Relaxed structures: KScBr4

Films of KScBr4 with (010) faces were cut to different thicknesses. Each has the bulk's composition, and bare surfaces. Indices refer to the conventional cell of the ordered crystal (Cmmm). The in-plane lattice was held at the bulk's, and all atoms relaxed.

The (010) surface of KScBr4 (Cmmm), 5.3 Å film, relaxed in PBE (Quantum ESPRESSO):
6
Lattice="4.1268 0 0 0 10.1208 0 0 0 16.6146" pbc="T T F"
Br 2.063 0 6.519
Sc 0 0 8.307
Br 0 2.645 8.307
K 2.063 5.06 8.307
Br 0 7.476 8.307
Br 2.063 0 10.096

The (010) surface of KScBr4 (Cmmm), 10.6 Å film, relaxed in PBE (Quantum ESPRESSO):
12
Lattice="4.1268 0 0 0 10.1208 0 0 0 21.9065" pbc="T T F"
Br 2.063 0 6.286
Sc 0 0 8.032
Br 0 2.621 8.072
Br 0 7.5 8.072
K 2.063 5.06 8.656
Br 2.063 0 9.888
Br 2.063 5.06 12.018
K 2.063 0 13.251
Br 0 2.439 13.835
Br 0 7.682 13.835
Sc 0 5.06 13.875
Br 2.063 5.06 15.621

The (010) surface of KScBr4 (Cmmm), 15.9 Å film, relaxed in PBE (Quantum ESPRESSO):
18
Lattice="4.1268 0 0 0 10.1208 0 0 0 27.1984" pbc="T T F"
Br 2.063 0 6.414
Sc 0 0 8.172
Br 0 2.621 8.162
Br 0 7.5 8.162
K 2.063 5.06 8.437
Br 2.063 0 10.017
Br 2.063 5.06 11.799
K 2.063 0 13.599
Br 0 2.472 13.599
Sc 0 5.06 13.599
Br 0 7.649 13.599
Br 2.063 5.06 15.4
Br 2.063 0 17.182
K 2.063 5.06 18.761
Sc 0 0 19.026
Br 0 2.621 19.037
Br 0 7.5 19.037
Br 2.063 0 20.785

The (010) surface of KScBr4 (Cmmm), 21.2 Å film, relaxed in PBE (Quantum ESPRESSO):
24
Lattice="4.1268 0 0 0 10.1208 0 0 0 32.4903" pbc="T T F"
Br 2.063 0 6.328
Sc 0 0 8.078
Br 0 2.621 8.099
Br 0 7.5 8.099
K 2.063 5.06 8.572
Br 2.063 0 9.931
Br 2.063 5.06 11.932
K 2.063 0 13.359
Br 0 2.464 13.722
Br 0 7.657 13.722
Sc 0 5.06 13.758
Br 2.063 5.06 15.542
Br 2.063 0 16.949
Sc 0 0 18.732
Br 0 2.596 18.769
Br 0 7.525 18.769
K 2.063 5.06 19.131
Br 2.063 0 20.559
Br 2.063 5.06 22.56
K 2.063 0 23.918
Br 0 2.439 24.392
Sc 0 5.06 24.412
Br 0 7.681 24.392
Br 2.063 5.06 26.162
